Relaxed structures from a DFT study of F on O's site in amorphous In-Ga oxide (In:Ga = 3:1)

They can include metastable forms and reference structures, such as a clean host or a free molecule. Learned potentials proposed many of the starting structures, and made any amorphous part.

A periodic cell (FGa18In54O107, charge +1), relaxed in r2SCAN:
180
Lattice="13.3473 0 0 0 13.3473 0 0 0 13.3473" pbc="T T T"
In 8.478 12.111 0.086
O 10.208 0.261 0.275
In 10.012 4.497 0.26
O 3.676 4.886 0.285
In 7.835 7.229 0.427
Ga 5.576 5.155 0.475
O 7.332 0.586 0.589
O 4.335 0.664 0.79
O 1.886 1.632 0.818
In 3.775 2.731 0.835
O 5.819 3.39 0.931
In 10.432 9.824 0.858
In 0.299 10.976 0.904
In 1.923 5.842 1.166
In 3.028 9.118 1.235
O 6.917 11.125 1.213
O 9.322 6.128 1.302
O 0.034 6.847 1.35
O 11.548 3.905 1.462
In 0.088 2.501 1.552
O 6.238 6.481 1.562
In 2.591 13.157 1.687
O 8.917 8.668 1.793
In 7.434 2.324 1.899
O 9.55 11.584 1.877
O 5.032 9.305 1.989
O 3.239 11.167 2.024
O 11.979 10.073 2.194
Ga 10.381 13.314 2.209
O 3.125 7.179 2.28
O 1.25 9.447 2.283
O 11.836 1.296 2.408
O 1.035 4.379 2.429
O 0.764 12.276 2.522
O 9.095 1.178 2.836
In 12.477 5.336 2.833
Ga 9.569 7.204 2.812
In 8.033 10.363 2.897
O 3.644 3.035 2.955
O 8.483 3.879 2.953
In 12.961 8.295 2.958
In 5.085 11.271 3.026
In 5.471 7.559 3.143
O 11.305 7.061 3.221
In 10.377 2.769 3.278
O 1.032 1.821 3.415
O 3.931 13.302 3.503
O 6.348 1.679 3.634
O 11.321 12.491 3.744
Ga 4.537 1.696 3.773
In 1.846 10.855 3.801
In 13.121 0.291 3.891
O 6.827 8.973 3.943
O 6.855 11.803 3.893
Ga 7.585 5.143 3.973
Ga 11.414 10.695 3.981
O 5.804 5.614 4.128
In 1.986 3.45 4.245
O 11.882 3.84 4.169
O 8.433 6.792 4.152
In 2.426 7.113 4.241
O 0.399 6.64 4.259
O 9.687 10.005 4.271
O 12.834 9.68 4.646
O 3.834 10.92 4.779
In 7.1 0.213 4.941
O 4.289 7.746 4.971
O 2.031 9.085 5.103
O 1.473 12.505 5.143
O 2.763 5.252 5.202
O 3.833 1.776 5.557
O 10.094 2.183 5.564
O 7.965 4.576 5.672
In 7.519 8.194 5.7
In 3.565 12.898 5.667
O 12.485 0.832 5.849
Ga 3.945 9.403 5.832
Ga 9.315 10.956 5.804
O 8.761 12.699 5.891
In 4.752 5.703 5.959
Ga 8.549 2.954 6.135
In 12.036 3.055 6.126
O 0.763 3.564 6.092
In 0.358 5.725 6.225
Ga 0.511 9.201 6.16
O 11.037 11.273 6.316
O 5.56 12.877 6.334
O 7.16 1.775 6.455
O 11.676 5.322 6.534
O 5.723 9.562 6.541
In 10.629 0.158 6.564
O 6.327 6.906 6.876
O 8.288 9.916 6.886
In 0.483 12.698 6.95
O 0.416 7.66 7.132
In 5 2.236 7.203
O 8.997 7.106 7.189
O 0.375 10.567 7.356
O 5.507 4.278 7.46
Ga 10.737 6.501 7.515
In 6.475 11.311 7.452
In 7.678 5.425 7.595
O 3.341 9.349 7.622
O 3.869 6.491 7.817
O 2.701 12.405 7.795
O 8.651 3.507 7.935
O 0.996 1.082 8.052
O 11.233 8.249 8.146
O 0.94 5.222 8.204
In 5.179 8.301 8.211
In 11.801 10.624 8.199
O 12.092 12.726 8.214
O 11.98 2.68 8.262
In 1.307 3.182 8.272
O 9.738 0.847 8.397
In 7.764 1.445 8.55
O 3.246 2.258 8.623
In 9.005 8.805 8.604
Ga 3.251 10.835 8.716
Ga 2.324 6.245 8.778
O 5.767 1.38 8.938
O 7.492 12.541 8.892
O 5.044 11.187 9.037
Ga 2.47 0.452 9.08
O 10.418 5.494 9.103
In 10.304 3.361 9.24
In 13.105 7.968 9.189
O 7.003 8.858 9.177
In 5.029 5.305 9.359
O 10.025 10.622 9.377
In 12.678 0.948 9.485
O 7.174 5.826 9.623
O 1.684 7.605 9.781
In 9.533 12.606 9.818
O 3.023 4.93 9.924
O 12.666 9.902 10.118
O 4.746 7.478 10.212
O 0.589 2.59 10.296
O 2.479 10.326 10.291
In 5.795 12.687 10.289
O 8.601 2.659 10.406
O 0.974 13.122 10.413
O 3.61 0.251 10.541
In 4.559 2.205 10.536
O 9.498 8.01 10.523
Ga 10.508 6.456 10.688
O 11.157 0.325 10.799
O 5.612 3.939 10.803
In 6.817 7.61 10.821
O 12.309 6.899 10.865
In 2.944 8.409 11.203
In 10.803 9.61 11.197
F 11.34 3.507 11.307
In 7.628 4.401 11.262
In 0.835 11.15 11.311
O 8.345 12.919 11.461
O 6.086 1.118 11.606
Ga 13.077 3.075 11.819
In 2.422 4.673 11.833
O 9.495 5.442 11.83
O 3.107 2.628 12.024
In 1.901 0.795 12.115
In 8.282 1.484 12.162
O 5.646 11.84 12.236
O 6.689 5.886 12.443
O 1.929 6.747 12.49
O 7.171 8.696 12.513
O 9.573 10.6 12.505
Ga 11.683 0.059 12.55
In 13.284 7.612 12.676
O 12.415 11.689 12.663
O 12.918 1.496 12.802
O 4.022 9.006 12.801
O 1.035 9.482 12.765
O 0.636 4.232 12.867
O 11.443 8.551 12.908
Ga 5.706 0.109 13.143
O 1.754 12.28 13.105
O 8.42 3.223 13.262
In 5.756 10.008 13.284

A periodic cell (FGa18In54O107, charge +1), relaxed in HSE06:
180
Lattice="13.3473 0 0 0 13.3473 0 0 0 13.3473" pbc="T T T"
In 8.54 12.137 0.094
O 10.284 0.216 0.3
In 9.981 4.498 0.268
O 3.665 4.866 0.301
In 7.798 7.223 0.436
Ga 5.568 5.141 0.488
O 7.335 0.59 0.584
O 4.345 0.66 0.799
O 1.896 1.625 0.845
In 10.423 9.802 0.842
In 3.778 2.718 0.861
In 0.323 10.976 0.897
O 5.811 3.384 0.964
O 6.988 11.096 1.149
In 1.921 5.861 1.161
O 9.27 6.115 1.306
O 0.042 6.855 1.34
In 3.057 9.119 1.269
O 11.531 3.922 1.452
O 6.185 6.509 1.548
In 0.096 2.498 1.554
In 2.613 13.14 1.684
O 8.919 8.656 1.786
In 7.435 2.305 1.919
O 9.576 11.566 1.886
O 5.055 9.319 2.009
O 3.247 11.158 2.048
O 11.989 10.052 2.151
Ga 10.42 13.314 2.207
O 3.1 7.19 2.288
O 1.257 9.458 2.276
O 11.863 1.317 2.419
O 1.026 4.391 2.406
O 0.786 12.278 2.518
O 9.133 1.193 2.794
In 12.47 5.332 2.821
Ga 9.568 7.194 2.804
In 12.974 8.289 2.943
In 8.034 10.367 2.875
O 3.642 3.006 2.983
O 8.469 3.862 2.97
In 5.064 11.259 3.069
O 11.313 7.059 3.168
In 5.494 7.573 3.164
In 10.38 2.774 3.27
O 1.01 1.861 3.437
O 3.921 13.288 3.521
O 6.351 1.637 3.643
O 11.369 12.48 3.709
Ga 4.54 1.672 3.799
In 1.843 10.859 3.804
O 6.848 11.816 3.827
In 13.141 0.299 3.888
Ga 11.406 10.684 3.903
Ga 7.602 5.143 3.993
O 6.863 8.965 3.954
O 5.83 5.647 4.141
In 1.971 3.49 4.22
O 11.844 3.869 4.172
O 8.463 6.782 4.166
In 2.42 7.113 4.247
O 0.401 6.63 4.264
O 9.691 10.03 4.261
O 12.798 9.665 4.622
O 3.817 10.907 4.797
In 7.073 0.175 4.967
O 4.276 7.754 4.965
O 2.006 9.084 5.097
O 1.481 12.502 5.148
O 2.796 5.251 5.17
O 3.887 1.718 5.596
O 10.086 2.186 5.573
O 7.946 4.557 5.688
In 7.528 8.19 5.713
In 3.575 12.879 5.69
O 12.471 0.826 5.834
Ga 3.936 9.394 5.846
Ga 9.323 10.96 5.802
O 8.771 12.703 5.847
In 4.756 5.718 5.955
Ga 8.537 2.939 6.148
In 12.026 3.053 6.112
O 0.744 3.589 6.076
Ga 0.475 9.203 6.141
In 0.324 5.74 6.238
O 5.577 12.785 6.327
O 11.011 11.304 6.366
O 7.15 1.758 6.467
In 10.623 0.161 6.572
O 11.667 5.325 6.561
O 5.716 9.546 6.556
O 6.331 6.904 6.87
O 8.293 9.911 6.879
In 0.478 12.709 6.937
O 0.388 7.672 7.13
In 4.998 2.269 7.228
O 8.989 7.101 7.207
O 0.346 10.576 7.325
O 5.49 4.295 7.455
Ga 10.729 6.505 7.536
In 6.472 11.272 7.496
In 7.673 5.426 7.594
O 3.342 9.343 7.627
O 3.882 6.492 7.831
O 2.698 12.404 7.804
O 8.633 3.505 7.94
O 1.002 1.09 8.037
O 11.915 2.652 8.236
In 1.319 3.182 8.244
O 0.998 5.217 8.174
O 11.227 8.244 8.159
In 5.178 8.29 8.213
In 11.801 10.661 8.214
O 12.124 12.745 8.212
O 9.699 0.79 8.394
In 7.75 1.418 8.547
O 3.24 2.274 8.632
In 9.013 8.81 8.607
Ga 3.236 10.826 8.715
Ga 2.338 6.259 8.8
O 5.763 1.395 8.938
O 7.453 12.525 8.938
O 5.025 11.165 9.05
Ga 2.46 0.459 9.084
O 10.413 5.493 9.118
In 10.284 3.376 9.233
In 13.106 7.995 9.189
O 7.009 8.847 9.167
In 5.028 5.301 9.36
O 10.024 10.632 9.382
In 12.682 0.965 9.471
O 7.154 5.839 9.621
O 1.68 7.619 9.786
In 9.523 12.601 9.846
O 3.042 4.97 9.964
O 12.659 9.917 10.106
O 0.556 2.621 10.243
O 4.739 7.504 10.215
O 2.461 10.326 10.29
In 5.734 12.678 10.29
O 8.587 2.677 10.399
O 0.998 13.154 10.425
O 3.627 0.254 10.519
In 4.554 2.204 10.542
O 9.515 8.017 10.514
Ga 10.517 6.463 10.696
O 11.188 0.301 10.783
O 5.627 3.922 10.774
In 6.794 7.618 10.811
O 12.316 6.92 10.859
In 7.632 4.424 11.248
In 2.932 8.424 11.223
In 10.809 9.602 11.187
F 11.343 3.491 11.293
In 0.842 11.166 11.311
O 8.389 12.956 11.496
O 6.066 1.102 11.61
Ga 13.083 3.08 11.791
In 2.43 4.667 11.85
O 9.504 5.44 11.832
O 3.102 2.612 12.03
In 1.899 0.796 12.142
In 8.191 1.517 12.136
O 5.62 11.838 12.232
Ga 11.716 0.058 12.531
O 6.681 5.864 12.454
O 1.93 6.75 12.497
O 7.147 8.669 12.508
O 9.619 10.622 12.494
In 13.287 7.624 12.673
O 1.023 9.489 12.743
O 12.482 11.709 12.65
O 12.956 1.5 12.776
O 0.642 4.23 12.836
O 4.008 9.04 12.818
O 11.444 8.548 12.892
O 1.79 12.285 13.114
Ga 5.712 0.088 13.155
O 8.408 3.221 13.255
In 5.766 10.015 13.274

A periodic cell (FGa18In54O107, charge -1), relaxed in r2SCAN:
180
Lattice="13.3473 0 0 0 13.3473 0 0 0 13.3473" pbc="T T T"
O 9.978 0.559 0.131
O 3.716 4.935 0.222
O 11.946 11.976 0.237
In 9.857 4.517 0.439
Ga 5.647 5.178 0.375
In 7.835 7.395 0.397
O 7.27 0.578 0.599
In 10.579 10.204 0.739
O 4.338 0.726 0.845
O 1.863 1.687 0.837
In 3.767 2.787 0.83
O 5.794 3.446 0.984
In 0.278 11.092 1
In 1.877 5.821 1.099
In 2.931 9.135 1.201
O 6.822 11.111 1.216
O 9.292 6.278 1.286
O 0.034 6.912 1.363
In 0.052 2.608 1.483
O 11.515 3.972 1.524
O 6.212 6.566 1.452
O 9.015 8.836 1.701
In 2.582 13.22 1.657
O 9.444 11.741 1.766
In 7.413 2.329 1.888
O 4.925 9.312 1.946
O 3.227 11.232 1.911
Ga 10.329 0.041 2.093
O 3.067 7.179 2.24
O 11.787 1.316 2.316
O 1.238 9.498 2.345
O 11.95 10.061 2.284
O 1.017 4.451 2.48
O 0.828 12.342 2.602
O 9.076 1.229 2.841
O 8.539 3.959 2.836
Ga 9.592 7.384 2.762
In 8.062 10.415 2.843
In 12.458 5.381 2.883
In 5.094 11.298 2.933
O 3.619 3.014 2.971
In 12.944 8.33 2.994
In 5.415 7.566 3.053
In 10.387 2.787 3.269
O 11.292 7.093 3.255
O 0.926 1.899 3.388
O 3.949 13.298 3.502
O 6.367 1.694 3.658
O 11.279 12.519 3.7
In 13.055 0.334 3.834
Ga 4.552 1.69 3.776
O 6.813 8.982 3.796
In 1.886 10.895 3.82
Ga 7.653 5.206 3.905
O 6.861 11.819 3.853
Ga 11.434 10.734 4.009
O 5.86 5.657 4.059
O 8.483 6.864 4.122
In 1.96 3.475 4.228
O 11.862 3.856 4.195
In 2.407 7.114 4.212
O 9.685 10.067 4.241
O 0.38 6.666 4.304
O 12.839 9.704 4.703
O 3.873 10.903 4.704
O 4.29 7.738 4.917
In 7.096 0.178 4.964
O 2.047 9.094 5.114
O 2.806 5.262 5.162
O 1.551 12.509 5.186
O 3.893 1.734 5.576
O 10.114 2.147 5.585
O 7.961 4.523 5.578
In 7.465 8.235 5.581
In 3.632 12.866 5.68
O 12.514 0.811 5.821
Ga 3.962 9.398 5.778
Ga 9.349 10.963 5.811
In 4.785 5.707 5.895
O 8.783 12.699 5.935
Ga 8.54 2.911 6.09
In 12.079 3.039 6.11
O 0.801 3.583 6.083
Ga 0.534 9.211 6.189
In 0.345 5.733 6.257
O 11.065 11.269 6.348
O 5.748 9.541 6.45
O 5.612 12.769 6.351
O 7.169 1.733 6.464
In 10.666 0.151 6.609
O 11.698 5.271 6.585
O 6.375 6.904 6.787
O 8.337 9.826 6.799
In 0.524 12.723 6.953
In 4.997 2.276 7.229
O 0.467 7.663 7.155
O 9.1 6.935 7.274
O 5.54 4.304 7.429
O 0.404 10.573 7.4
In 7.678 5.384 7.518
In 6.537 11.207 7.497
O 3.396 9.361 7.584
Ga 10.808 6.356 7.733
O 3.905 6.482 7.78
O 2.748 12.395 7.795
O 8.659 3.482 7.872
O 1.03 1.058 8.112
In 5.203 8.27 8.149
O 12.117 2.609 8.204
O 0.941 5.198 8.236
O 11.276 8.146 8.247
O 12.132 12.765 8.196
In 1.219 3.143 8.327
In 11.855 10.676 8.286
O 9.806 0.835 8.508
In 9.04 8.701 8.522
In 7.782 1.358 8.559
O 3.248 2.31 8.64
Ga 2.35 6.225 8.724
Ga 3.315 10.834 8.7
O 5.786 1.387 8.922
O 7.545 12.498 8.871
O 6.99 8.941 9.015
Ga 2.533 0.449 9.089
In 10.294 3.132 9.109
O 5.096 11.159 9.053
O 10.703 5.221 9.237
In 13.154 8.024 9.232
O 10.032 10.527 9.318
In 5.082 5.328 9.384
O 7.2 5.818 9.545
In 12.664 0.914 9.599
O 1.755 7.619 9.704
O 3.07 5.002 9.947
In 9.576 12.475 9.935
O 4.869 7.472 10.187
O 12.688 9.925 10.201
O 2.566 10.266 10.271
In 5.813 12.718 10.272
O 8.503 2.613 10.365
O 1.041 13.126 10.409
O 3.736 0.213 10.451
In 4.582 2.218 10.539
O 0.612 2.596 10.457
O 9.198 7.962 10.483
In 7.05 7.689 10.707
F 11.186 2.322 10.836
O 5.641 3.967 10.834
O 12.363 7.017 10.943
O 11.424 13.061 10.873
Ga 11.372 5.425 10.972
In 3.075 8.291 11.118
In 10.631 9.309 11.143
In 7.735 4.436 11.184
In 1.013 11.167 11.296
O 8.243 12.967 11.39
O 6.079 1.164 11.615
Ga 12.828 3.459 11.746
In 2.43 4.645 11.817
O 9.72 5.19 11.829
O 3.123 2.614 12.02
In 1.57 1.069 12.115
In 8.332 1.514 12.202
O 5.669 11.883 12.243
O 9.532 10.67 12.342
O 6.85 5.907 12.41
O 1.915 6.819 12.458
O 7.061 8.773 12.465
Ga 11.583 0.192 12.655
In 13.292 7.756 12.731
O 12.814 1.686 12.784
O 3.901 9.099 12.757
O 11.46 8.699 12.949
O 0.968 9.657 12.869
O 0.78 4.181 13.017
O 1.515 12.434 13.048
Ga 5.651 0.181 13.121
O 8.316 3.242 13.317
In 5.646 10.033 13.257
In 8.303 12.083 13.318

A periodic cell (FGa18In54O107, charge -1), relaxed in HSE06:
180
Lattice="13.3473 0 0 0 13.3473 0 0 0 13.3473" pbc="T T T"
O 8.355 3.202 0.029
O 9.997 0.53 0.136
O 3.704 4.907 0.247
O 11.974 11.942 0.182
In 9.862 4.523 0.422
Ga 5.64 5.15 0.409
In 7.801 7.359 0.402
O 7.272 0.573 0.595
In 10.583 10.18 0.717
O 4.337 0.717 0.826
O 1.863 1.681 0.857
In 3.763 2.769 0.854
O 5.786 3.422 1.012
In 0.288 11.097 0.998
In 1.872 5.843 1.092
In 2.958 9.136 1.232
O 6.86 11.084 1.175
O 9.244 6.247 1.303
O 0.042 6.931 1.346
In 0.049 2.611 1.475
O 11.511 3.985 1.517
O 6.164 6.576 1.45
In 2.601 13.201 1.637
O 9.013 8.814 1.695
O 9.472 11.724 1.758
In 7.42 2.316 1.909
O 3.245 11.227 1.924
O 4.944 9.317 1.957
Ga 10.336 0.043 2.085
O 3.042 7.192 2.249
O 11.962 10.039 2.245
O 11.79 1.327 2.305
O 1.247 9.518 2.34
O 1.009 4.474 2.46
O 0.847 12.351 2.598
O 9.098 1.234 2.829
Ga 9.589 7.368 2.756
In 8.068 10.407 2.821
O 8.521 3.936 2.892
In 12.454 5.377 2.88
In 5.095 11.292 2.948
O 3.607 2.98 2.996
In 12.96 8.325 2.981
In 5.434 7.577 3.072
O 11.303 7.091 3.206
In 10.383 2.795 3.257
O 0.874 1.952 3.398
O 3.946 13.286 3.506
O 6.368 1.655 3.663
O 11.318 12.508 3.656
In 13.057 0.348 3.811
Ga 4.555 1.668 3.797
O 6.84 8.975 3.801
In 1.9 10.907 3.817
O 6.867 11.829 3.799
Ga 7.672 5.208 3.946
Ga 11.432 10.723 3.944
O 5.885 5.687 4.083
O 8.508 6.864 4.143
In 1.942 3.511 4.204
O 11.82 3.88 4.197
In 2.404 7.116 4.22
O 9.691 10.097 4.227
O 0.384 6.66 4.31
O 12.801 9.683 4.686
O 3.873 10.891 4.703
O 4.28 7.746 4.912
In 7.085 0.15 4.982
O 2.839 5.263 5.13
O 2.029 9.1 5.108
O 1.577 12.502 5.194
O 3.944 1.683 5.609
O 10.114 2.155 5.612
O 7.953 4.517 5.615
In 7.46 8.238 5.589
In 3.652 12.846 5.693
O 12.507 0.803 5.796
Ga 3.958 9.397 5.782
Ga 9.364 10.973 5.804
In 4.787 5.721 5.897
O 8.798 12.708 5.904
Ga 8.535 2.903 6.115
In 12.076 3.043 6.096
O 0.785 3.614 6.061
Ga 0.506 9.222 6.173
In 0.313 5.753 6.272
O 5.632 12.694 6.339
O 11.046 11.301 6.397
O 7.168 1.72 6.475
O 5.747 9.531 6.455
In 10.664 0.164 6.616
O 11.692 5.27 6.608
O 6.375 6.908 6.789
O 8.349 9.823 6.78
In 0.521 12.744 6.93
In 4.99 2.31 7.25
O 0.443 7.681 7.155
O 9.091 6.924 7.303
O 5.524 4.324 7.43
O 0.379 10.597 7.365
In 7.669 5.389 7.532
In 6.537 11.175 7.529
O 3.408 9.369 7.585
Ga 10.795 6.344 7.759
O 3.908 6.487 7.795
O 2.755 12.398 7.803
O 8.639 3.479 7.897
O 1.036 1.062 8.105
In 5.201 8.268 8.144
O 12.099 2.597 8.183
O 0.986 5.191 8.212
O 12.153 12.799 8.192
In 1.21 3.141 8.315
O 11.266 8.12 8.268
In 11.866 10.727 8.306
O 9.777 0.824 8.506
In 9.058 8.716 8.502
In 7.765 1.354 8.567
O 3.237 2.328 8.646
Ga 2.354 6.24 8.747
Ga 3.313 10.836 8.704
O 5.778 1.401 8.915
O 7.521 12.497 8.893
O 6.996 8.957 8.982
Ga 2.536 0.462 9.082
In 10.289 3.12 9.101
O 5.09 11.152 9.063
O 10.698 5.198 9.248
In 13.144 8.035 9.238
O 10.036 10.552 9.314
In 5.075 5.343 9.391
In 12.676 0.923 9.602
O 7.183 5.841 9.556
O 1.749 7.64 9.708
In 9.566 12.49 9.935
O 3.082 5.053 9.993
O 4.874 7.503 10.184
O 12.678 9.932 10.179
O 2.562 10.268 10.273
In 5.79 12.71 10.274
O 3.746 0.218 10.428
O 0.599 2.599 10.434
O 8.495 2.621 10.387
O 1.048 13.14 10.431
In 4.585 2.209 10.547
O 9.187 8.005 10.463
In 7.059 7.728 10.673
F 11.179 2.323 10.822
O 5.647 3.951 10.787
O 12.395 6.991 10.939
O 11.418 13.075 10.855
Ga 11.372 5.416 10.976
In 3.075 8.296 11.129
In 10.621 9.336 11.127
In 7.728 4.447 11.163
In 1.037 11.182 11.309
O 8.272 12.98 11.411
O 6.078 1.146 11.607
Ga 12.833 3.459 11.739
In 2.442 4.63 11.838
O 9.708 5.193 11.829
O 3.123 2.598 12.024
In 1.562 1.075 12.134
In 8.326 1.52 12.213
O 5.65 11.876 12.236
O 9.523 10.658 12.346
O 6.847 5.841 12.45
O 1.921 6.828 12.467
O 7.022 8.717 12.466
Ga 11.59 0.173 12.642
In 13.291 7.768 12.718
O 12.825 1.673 12.774
O 3.881 9.13 12.77
O 0.934 9.678 12.847
O 11.45 8.691 12.906
O 0.789 4.168 13.003
Ga 5.661 0.167 13.118
O 1.541 12.439 13.058
In 5.652 10.03 13.244
In 8.335 12.092 13.326

A periodic cell (Ga18In54O108), relaxed in r2SCAN:
180
Lattice="13.3473 0 0 0 13.3473 0 0 0 13.3473" pbc="T T T"
In 10.2 4.485 0.034
In 5.82 9.857 0.042
In 8.325 12.059 0.03
O 10.319 0.254 0.177
O 3.653 4.88 0.324
In 7.997 7.01 0.303
O 7.417 0.621 0.436
Ga 5.529 5.154 0.543
O 4.411 0.628 0.833
O 1.89 1.593 0.831
In 3.775 2.69 0.785
In 10.43 9.884 0.846
O 5.832 3.363 0.868
In 0.278 10.948 0.945
In 1.867 5.806 1.163
O 9.464 6.013 1.322
In 3.025 9.07 1.259
O 13.338 6.849 1.364
O 6.849 11.088 1.354
O 11.569 3.892 1.473
In 0.094 2.516 1.553
O 6.355 6.429 1.579
In 2.616 13.092 1.591
In 7.466 2.317 1.802
O 8.949 8.635 1.768
O 9.504 11.624 1.813
O 5.019 9.218 2.03
O 3.27 11.123 2.011
Ga 10.397 13.315 2.14
O 11.955 10.053 2.233
O 3.087 7.138 2.269
O 1.242 9.434 2.298
O 11.837 1.287 2.405
O 1.014 4.389 2.479
O 0.791 12.267 2.535
O 9.112 1.18 2.753
In 12.446 5.336 2.845
Ga 9.585 7.174 2.783
O 3.634 3.029 2.901
In 8.069 10.33 2.925
O 8.438 3.824 3.002
In 12.945 8.289 2.992
In 5.128 11.25 3.017
In 10.367 2.791 3.217
In 5.558 7.514 3.158
O 11.3 7.059 3.306
O 6.347 1.638 3.542
O 0.99 1.86 3.458
O 3.916 13.279 3.467
Ga 4.535 1.677 3.685
O 11.321 12.483 3.709
In 1.86 10.857 3.802
In 13.115 0.289 3.882
Ga 7.602 5.123 4.001
O 6.839 8.97 3.982
Ga 11.426 10.701 4.018
O 6.875 11.757 3.984
O 8.423 6.787 4.122
O 11.816 3.871 4.192
O 5.813 5.588 4.153
In 2.437 7.105 4.239
In 2.01 3.444 4.268
O 0.408 6.655 4.29
O 9.697 10.009 4.291
O 12.857 9.698 4.673
O 3.843 10.922 4.772
In 7.119 0.247 4.901
O 4.296 7.747 4.972
O 2.047 9.092 5.129
O 2.77 5.241 5.207
O 1.439 12.507 5.157
O 3.822 1.814 5.475
O 10.092 2.188 5.569
In 3.542 12.921 5.596
O 8.02 4.623 5.722
In 7.538 8.181 5.725
Ga 3.939 9.41 5.844
Ga 9.299 10.969 5.813
O 12.467 0.827 5.866
O 8.762 12.715 5.855
In 4.745 5.721 5.971
In 11.987 3.097 6.139
O 0.716 3.59 6.144
Ga 8.589 2.994 6.192
In 0.326 5.759 6.248
Ga 0.531 9.232 6.19
O 11.036 11.286 6.304
O 5.532 12.959 6.284
O 7.188 1.813 6.437
In 10.585 0.19 6.55
O 11.643 5.364 6.573
O 5.708 9.576 6.565
O 6.312 6.921 6.901
O 8.269 9.937 6.899
In 0.396 12.716 6.95
In 5.047 2.252 7.095
O 8.959 7.152 7.215
O 0.415 7.696 7.158
O 5.519 4.291 7.429
O 0.359 10.615 7.374
In 6.41 11.376 7.379
Ga 10.7 6.553 7.535
In 7.666 5.439 7.65
O 3.35 9.42 7.658
O 2.744 12.444 7.716
O 3.838 6.491 7.828
O 8.691 3.539 8.002
O 11.227 8.299 8.127
O 0.89 1.04 8.162
In 5.149 8.299 8.238
In 11.774 10.603 8.195
O 11.966 2.767 8.309
In 1.141 3.227 8.344
O 0.87 5.288 8.252
O 11.983 12.736 8.272
O 9.697 0.901 8.36
O 3.201 2.357 8.447
In 7.734 1.552 8.62
In 8.941 8.854 8.641
Ga 2.572 0.612 8.79
Ga 2.299 6.275 8.807
Ga 3.282 10.914 8.758
O 7.55 12.523 8.767
O 5.71 1.403 8.86
O 10.344 5.591 9.14
O 5.073 11.286 9.074
In 13.057 7.942 9.217
O 6.951 8.822 9.25
In 4.979 5.218 9.346
In 10.332 3.484 9.43
O 10.012 10.656 9.384
In 12.523 1.003 9.519
O 7.091 5.753 9.665
In 9.539 12.644 9.721
O 1.653 7.648 9.795
O 2.967 4.926 9.924
O 12.637 9.896 10.128
O 4.66 7.476 10.228
O 2.446 10.405 10.303
O 0.506 2.61 10.382
In 6.184 12.495 10.389
O 3.042 0.359 10.503
In 4.431 2.081 10.496
O 8.581 2.624 10.46
O 9.525 8.105 10.507
O 5.535 3.802 10.744
Ga 10.431 6.515 10.747
O 10.892 0.586 10.901
O 12.265 6.881 10.896
In 6.708 7.514 10.857
O 0.149 13.099 10.952
In 2.891 8.448 11.238
In 10.782 9.675 11.228
In 7.496 4.234 11.379
In 0.769 11.12 11.353
O 8.29 12.962 11.354
O 5.795 0.887 11.471
O 11.17 3.73 11.493
Ga 12.885 3.223 11.849
In 2.406 4.664 11.849
O 9.246 5.72 11.93
O 3.076 2.647 12.039
In 1.638 0.908 12.08
In 9.046 1.41 12.2
O 6.551 5.793 12.432
O 5.943 11.718 12.351
Ga 11.888 13.345 12.427
O 1.905 6.749 12.497
O 9.424 10.551 12.503
O 7.177 8.545 12.555
In 13.247 7.603 12.691
O 4.012 9.044 12.812
O 1.032 9.453 12.755
O 12.225 11.53 12.814
O 12.887 1.598 12.867
O 0.641 4.24 12.917
O 11.411 8.564 12.911
Ga 5.748 0.115 13.114
O 1.651 12.284 13.111
O 8.556 3.18 13.227
